Relaxed structures from a DFT study of the reaction SiMe3(NMe2) → SiMe3* + NMe2* (dissociative adsorption) on bare anatase TiO2(101)

They can include metastable forms and reference structures, such as a clean host or a free molecule. Learned potentials proposed many of the starting structures, and made any amorphous part.

A slab (C5H15NO96SiTi48), relaxed in r2SCAN+rVV10 with the first 36 atoms held:
166
Lattice="11.3252 0 0 0 10.2475 0 0 0 30" pbc="T T F"
O 3.773 1.525 6
O 7.548 1.525 6
O 11.323 1.525 6
O 1.885 6.649 6
O 5.661 6.649 6
O 9.436 6.649 6
O 1.886 3.627 6.66
O 5.661 3.627 6.66
O 9.436 3.627 6.66
O 3.773 8.751 6.66
O 7.548 8.751 6.66
O 11.323 8.751 6.66
Ti 3.774 3.12 6.878
Ti 7.549 3.12 6.878
Ti 11.324 3.12 6.878
Ti 1.886 8.243 6.878
Ti 5.661 8.243 6.878
Ti 9.436 8.243 6.878
Ti 3.773 0.345 7.408
Ti 7.548 0.345 7.408
Ti 11.323 0.345 7.408
O 3.773 5.083 7.402
O 7.548 5.083 7.402
O 11.323 5.083 7.402
Ti 1.885 5.469 7.408
Ti 5.66 5.469 7.408
Ti 9.435 5.469 7.408
O 1.886 10.207 7.402
O 5.661 10.207 7.402
O 9.436 10.207 7.402
O 3.773 2.171 8.378
O 7.549 2.171 8.378
O 11.324 2.171 8.378
O 1.886 7.295 8.378
O 5.661 7.295 8.378
O 9.436 7.295 8.378
O 7.549 10.166 9.447
O 1.885 5.032 9.468
O 5.658 5.039 9.452
O 9.438 5.038 9.451
O 3.774 10.167 9.452
O 11.324 10.168 9.453
Ti 3.772 1.671 10.319
Ti 7.549 1.674 10.319
Ti 11.324 1.672 10.32
Ti 1.888 6.769 10.309
Ti 5.661 6.795 10.32
Ti 9.439 6.796 10.321
O 1.885 2.073 10.374
O 5.66 2.072 10.37
O 9.437 2.072 10.369
O 0.003 7.189 10.374
O 3.772 7.188 10.374
O 7.549 7.192 10.369
O 7.548 3.565 10.95
O 1.887 8.688 10.933
O 5.66 8.689 10.935
O 9.439 8.689 10.936
O 3.772 3.563 10.956
O 11.324 3.563 10.958
Ti 1.886 3.93 11.049
Ti 5.659 3.95 10.992
Ti 9.436 3.955 10.992
Ti 0.007 9.07 10.989
Ti 3.765 9.071 10.99
Ti 7.548 9.073 10.983
O 0.011 0.618 11.847
O 3.759 0.615 11.846
O 7.549 0.612 11.837
O 5.664 5.733 11.844
O 9.437 5.735 11.841
O 1.891 5.73 11.855
O 0.003 8.667 12.95
O 7.548 8.66 12.947
O 1.884 3.52 13.02
O 5.647 3.528 12.962
O 9.443 3.534 12.964
O 3.773 8.663 12.951
Ti 3.772 0.202 13.803
Ti 7.547 0.201 13.8
Ti 11.321 0.208 13.801
Ti 1.89 5.282 13.78
Ti 5.665 5.32 13.807
Ti 9.442 5.322 13.813
O 1.884 0.592 13.909
O 5.657 0.586 13.853
O 9.438 0.593 13.854
O 0.007 5.7 13.854
O 3.774 5.692 13.867
O 7.552 5.698 13.86
O 7.545 2.08 14.417
O 1.89 7.205 14.412
O 5.664 7.196 14.417
O 9.439 7.201 14.41
O 3.771 2.067 14.487
O 11.322 2.067 14.497
Ti 5.661 2.475 14.488
Ti 9.434 2.483 14.488
Ti 0.016 7.588 14.464
Ti 3.766 7.59 14.47
Ti 7.553 7.601 14.468
Ti 1.886 2.421 14.67
O 3.777 9.354 15.335
O 7.552 9.358 15.333
O 11.323 9.352 15.334
O 5.675 4.229 15.35
O 9.457 4.246 15.355
O 1.881 4.271 15.395
O 5.678 1.981 16.441
O 9.356 2.013 16.425
O 3.774 7.118 16.41
O 7.559 7.115 16.415
O 11.319 7.119 16.404
O 1.895 2.071 16.591
Ti 1.894 3.823 17.279
Ti 0.001 8.994 17.329
Ti 3.782 8.956 17.343
O 5.663 9.354 17.338
Ti 5.669 3.824 17.372
Ti 9.45 3.824 17.4
O 0.01 4.204 17.43
O 3.784 4.221 17.375
O 7.56 4.209 17.396
Ti 7.539 8.938 17.378
O 9.421 9.331 17.369
O 1.908 9.385 17.39
Ti 9.417 1.041 17.903
Ti 0.012 6.198 17.917
Ti 3.778 6.172 17.921
Ti 7.559 6.166 17.913
O 11.281 0.593 18.006
Ti 5.677 1.048 17.951
O 1.888 5.707 18.099
O 5.678 5.666 18.122
O 7.535 0.52 18.194
O 9.444 5.671 18.151
O 3.81 0.515 18.264
Ti 1.908 0.881 18.389
O 9.456 2.636 18.809
O 5.653 2.664 18.81
O 0.015 7.812 18.768
O 3.816 7.787 18.767
O 7.536 7.77 18.791
O 1.989 2.831 19.042
H 4.384 4.513 20.012
N 1.54 0.187 20.12
H 3.186 5.853 20.24
H 3.355 9.408 20.409
H 11.093 1.283 20.454
Si 2.13 3.584 20.542
H 10.974 3.885 20.479
H 10.907 9.757 20.492
C 3.506 4.858 20.561
H 0.481 5.454 20.572
H 1.902 8.464 20.746
C 0.244 0.348 20.753
C 2.353 9.462 20.824
C 0.496 4.415 20.922
H 3.495 1.815 21.604
H 3.84 4.991 21.594
H 0.343 0.353 21.844
C 2.621 2.402 21.894
H 2.422 9.726 21.887
H 0.331 4.459 22.002
H 1.836 1.72 22.208
H 2.904 3.005 22.762

A slab (C5H15NO96SiTi48), relaxed in r2SCAN+rVV10 with the first 36 atoms held:
166
Lattice="11.3252 0 0 0 10.2475 0 0 0 30" pbc="T T F"
O 3.773 1.525 6
O 7.548 1.525 6
O 11.323 1.525 6
O 1.885 6.649 6
O 5.661 6.649 6
O 9.436 6.649 6
O 1.886 3.627 6.66
O 5.661 3.627 6.66
O 9.436 3.627 6.66
O 3.773 8.751 6.66
O 7.548 8.751 6.66
O 11.323 8.751 6.66
Ti 3.774 3.12 6.878
Ti 7.549 3.12 6.878
Ti 11.324 3.12 6.878
Ti 1.886 8.243 6.878
Ti 5.661 8.243 6.878
Ti 9.436 8.243 6.878
Ti 3.773 0.345 7.408
Ti 7.548 0.345 7.408
Ti 11.323 0.345 7.408
O 3.773 5.083 7.402
O 7.548 5.083 7.402
O 11.323 5.083 7.402
Ti 1.885 5.469 7.408
Ti 5.66 5.469 7.408
Ti 9.435 5.469 7.408
O 1.886 10.207 7.402
O 5.661 10.207 7.402
O 9.436 10.207 7.402
O 3.773 2.171 8.378
O 7.549 2.171 8.378
O 11.324 2.171 8.378
O 1.886 7.295 8.378
O 5.661 7.295 8.378
O 9.436 7.295 8.378
O 9.437 5.041 9.448
O 1.885 5.042 9.455
O 5.66 5.042 9.45
O 0 10.162 9.452
O 3.774 10.16 9.462
O 7.549 10.162 9.451
Ti 3.774 1.632 10.31
Ti 7.544 1.67 10.322
Ti 11.323 1.67 10.321
Ti 1.89 6.801 10.312
Ti 5.661 6.794 10.319
Ti 9.436 6.795 10.32
O 1.886 2.068 10.372
O 5.658 2.065 10.371
O 9.436 2.067 10.369
O 0 7.191 10.373
O 3.773 7.19 10.378
O 7.55 7.192 10.373
O -0.001 3.562 10.941
O 3.771 3.567 10.941
O 7.547 3.563 10.936
O 1.885 8.686 10.945
O 5.664 8.687 10.948
O 9.438 8.687 10.945
Ti 1.896 3.94 10.985
Ti 5.65 3.944 10.985
Ti 9.435 3.947 10.982
Ti 0 9.074 10.993
Ti 7.548 9.076 10.992
Ti 3.776 9.055 11.063
O 7.547 0.608 11.843
O 11.323 0.608 11.847
O 5.655 5.735 11.846
O 9.437 5.731 11.842
O 3.765 0.613 11.851
O 1.895 5.739 11.85
O 5.662 3.534 12.949
O 9.437 3.528 12.949
O 1.88 3.541 12.968
O 0.009 8.649 12.964
O 3.774 8.65 12.986
O 7.55 8.654 12.963
Ti 3.776 0.129 13.803
Ti 7.538 0.189 13.815
Ti 11.312 0.187 13.811
Ti 5.66 5.323 13.798
Ti 9.437 5.317 13.801
Ti 1.898 5.354 13.77
O 1.88 0.576 13.871
O 5.657 0.568 13.854
O 9.433 0.572 13.854
O 0.004 5.7 13.865
O 3.774 5.697 13.895
O 7.55 5.696 13.868
O 3.769 2.078 14.415
O 7.543 2.068 14.421
O 11.322 2.064 14.444
O 5.669 7.192 14.446
O 9.437 7.194 14.421
Ti 1.901 2.445 14.457
Ti 5.643 2.462 14.462
Ti 9.431 2.468 14.465
O 1.886 7.192 14.47
Ti 7.547 7.596 14.486
Ti 11.322 7.592 14.491
Ti 3.784 7.549 14.692
O 5.649 4.219 15.342
O 9.444 4.222 15.34
O 1.893 4.247 15.371
O 11.299 9.345 15.353
O 3.769 9.379 15.369
O 7.538 9.353 15.358
O 1.919 2.017 16.434
O 5.646 1.973 16.409
O 9.41 1.973 16.413
O 7.58 7.11 16.432
O 11.289 7.094 16.445
O 3.821 7.137 16.512
Ti 5.657 3.829 17.339
Ti 1.91 3.925 17.253
O 1.864 9.353 17.341
Ti 9.439 3.797 17.366
O 3.76 4.193 17.448
O 7.562 4.19 17.365
O 11.322 4.198 17.37
Ti 3.783 8.869 17.392
Ti 7.521 8.927 17.402
Ti 11.29 8.924 17.383
O 5.656 9.324 17.427
O 9.421 9.307 17.409
Ti 1.899 0.955 17.838
Ti 5.64 1.048 17.918
Ti 9.418 1.023 17.905
Ti 7.565 6.148 17.922
Ti 11.305 6.153 17.956
O 7.539 0.532 18.146
O 11.312 0.527 18.098
O 5.702 5.651 18.108
O 3.75 0.571 18.152
O 1.851 5.635 18.177
O 9.438 5.625 18.191
Ti 3.815 6.082 18.421
O 9.456 2.62 18.792
O 5.674 2.652 18.778
O 7.535 7.744 18.811
O 0.012 7.766 18.816
O 1.778 2.591 18.887
O 3.66 7.889 18.87
H 10.81 4.102 20.349
N 4.063 5.667 20.267
H 5.814 4.497 20.364
Si 1.468 2.686 20.541
H 0.95 5.115 20.514
H 10.79 1.214 20.736
H 2.314 6.777 20.684
H 0.939 0.236 20.756
H 3.851 3.217 20.828
C 0.449 4.21 20.856
C 5.292 5.268 20.929
C 0.499 1.184 21.079
H 5.957 6.135 21.061
C 3.207 6.399 21.184
H 3.481 1.598 21.42
C 3.122 2.631 21.384
H 3.739 7.265 21.601
H 0.247 4.332 21.923
H 5.076 4.866 21.925
H 2.896 5.752 22.014
H 0.489 1.167 22.174
H 3.077 3.003 22.41

A slab (C5H15NO96SiTi48), relaxed in r2SCAN+rVV10 with the first 36 atoms held:
166
Lattice="11.3252 0 0 0 10.2475 0 0 0 30" pbc="T T F"
O 3.773 1.525 6
O 7.548 1.525 6
O 11.323 1.525 6
O 1.886 6.649 6
O 5.661 6.649 6
O 9.436 6.649 6
O 1.886 3.627 6.66
O 5.661 3.627 6.66
O 9.436 3.627 6.66
O 3.773 8.751 6.66
O 7.548 8.751 6.66
O 11.323 8.751 6.66
Ti 3.774 3.12 6.878
Ti 7.549 3.12 6.878
Ti 11.324 3.12 6.878
Ti 1.886 8.243 6.878
Ti 5.661 8.243 6.878
Ti 9.436 8.243 6.878
Ti 3.773 0.345 7.408
Ti 7.548 0.345 7.408
Ti 11.323 0.345 7.408
O 3.773 5.083 7.402
O 7.548 5.083 7.402
O 11.324 5.083 7.402
Ti 1.885 5.469 7.408
Ti 5.66 5.469 7.408
Ti 9.435 5.469 7.408
O 1.886 10.207 7.402
O 5.661 10.207 7.402
O 9.436 10.207 7.402
O 3.774 2.171 8.378
O 7.549 2.171 8.378
O 11.324 2.171 8.378
O 1.886 7.295 8.378
O 5.661 7.295 8.378
O 9.436 7.295 8.378
O 7.549 10.166 9.447
O 1.885 5.033 9.467
O 5.658 5.039 9.451
O 9.438 5.039 9.451
O 3.774 10.167 9.451
O 11.323 10.168 9.452
Ti 3.773 1.67 10.319
Ti 7.549 1.673 10.319
Ti 11.323 1.672 10.318
Ti 1.887 6.77 10.307
Ti 5.661 6.795 10.32
Ti 9.439 6.795 10.321
O 1.885 2.072 10.374
O 5.66 2.071 10.37
O 9.436 2.072 10.37
O 0.002 7.189 10.374
O 3.771 7.189 10.373
O 7.549 7.192 10.368
O 7.548 3.565 10.949
O 1.887 8.689 10.932
O 5.66 8.689 10.935
O 9.439 8.689 10.935
O 3.772 3.563 10.955
O 11.324 3.564 10.957
Ti 1.885 3.929 11.046
Ti 5.659 3.951 10.993
Ti 9.436 3.954 10.993
Ti 0.007 9.071 10.99
Ti 3.766 9.07 10.99
Ti 7.549 9.073 10.983
O 0.01 0.617 11.847
O 3.759 0.615 11.846
O 7.549 0.611 11.838
O 5.664 5.733 11.844
O 9.436 5.735 11.842
O 1.891 5.73 11.854
O 0.002 8.667 12.949
O 3.773 8.662 12.949
O 7.549 8.66 12.948
O 1.885 3.521 13.019
O 5.647 3.529 12.963
O 9.443 3.534 12.965
Ti 3.773 0.201 13.803
Ti 7.546 0.201 13.8
Ti 11.321 0.207 13.801
Ti 1.89 5.283 13.776
Ti 5.666 5.319 13.807
Ti 9.441 5.321 13.815
O 1.883 0.591 13.907
O 5.657 0.586 13.852
O 9.438 0.593 13.853
O 0.006 5.699 13.854
O 3.773 5.693 13.866
O 7.551 5.697 13.861
O 7.544 2.079 14.418
O 1.889 7.205 14.412
O 5.664 7.196 14.417
O 9.439 7.2 14.41
O 3.771 2.067 14.485
O 11.322 2.067 14.495
Ti 5.66 2.475 14.489
Ti 9.434 2.48 14.489
Ti 0.014 7.588 14.464
Ti 3.765 7.589 14.469
Ti 7.552 7.601 14.47
Ti 1.885 2.42 14.666
O 3.777 9.354 15.333
O 7.553 9.358 15.334
O 11.32 9.353 15.333
O 5.673 4.229 15.351
O 9.456 4.245 15.357
O 1.881 4.272 15.392
O 5.678 1.981 16.441
O 9.358 2.011 16.424
O 3.776 7.117 16.408
O 7.559 7.114 16.416
O 11.318 7.121 16.404
O 1.894 2.071 16.588
Ti 1.893 3.823 17.273
Ti 0.003 8.992 17.33
Ti 3.78 8.956 17.343
O 5.663 9.352 17.339
Ti 5.668 3.823 17.375
Ti 9.45 3.825 17.399
O 0.009 4.204 17.43
O 3.784 4.222 17.374
O 7.559 4.207 17.397
Ti 7.539 8.938 17.38
O 9.422 9.329 17.373
O 1.907 9.383 17.386
Ti 5.676 1.046 17.95
Ti 9.419 1.04 17.904
Ti 0.012 6.198 17.917
Ti 3.777 6.171 17.919
Ti 7.558 6.164 17.914
O 11.283 0.592 18.012
O 1.886 5.707 18.094
O 5.677 5.664 18.124
O 7.536 0.52 18.193
O 9.443 5.67 18.152
O 3.809 0.515 18.26
Ti 1.907 0.882 18.389
O 9.456 2.635 18.808
O 5.651 2.661 18.811
O 0.017 7.81 18.769
O 3.813 7.787 18.765
O 7.53 7.766 18.794
O 1.991 2.83 19.038
H 4.373 4.544 20.021
N 1.554 0.182 20.12
H 3.153 5.865 20.233
H 3.393 9.451 20.415
H 11.093 1.252 20.469
Si 2.121 3.585 20.537
H 10.964 3.829 20.478
H 0.432 5.419 20.524
H 10.93 9.724 20.495
C 3.483 4.875 20.562
H 1.965 8.469 20.747
C 0.257 0.322 20.759
C 2.389 9.478 20.827
C 0.473 4.392 20.904
H 3.5 1.829 21.602
H 3.807 5.018 21.597
H 0.363 0.319 21.85
C 2.62 2.408 21.89
H 2.448 9.743 21.89
H 0.31 4.465 21.983
H 1.841 1.719 22.203
H 2.895 3.015 22.758
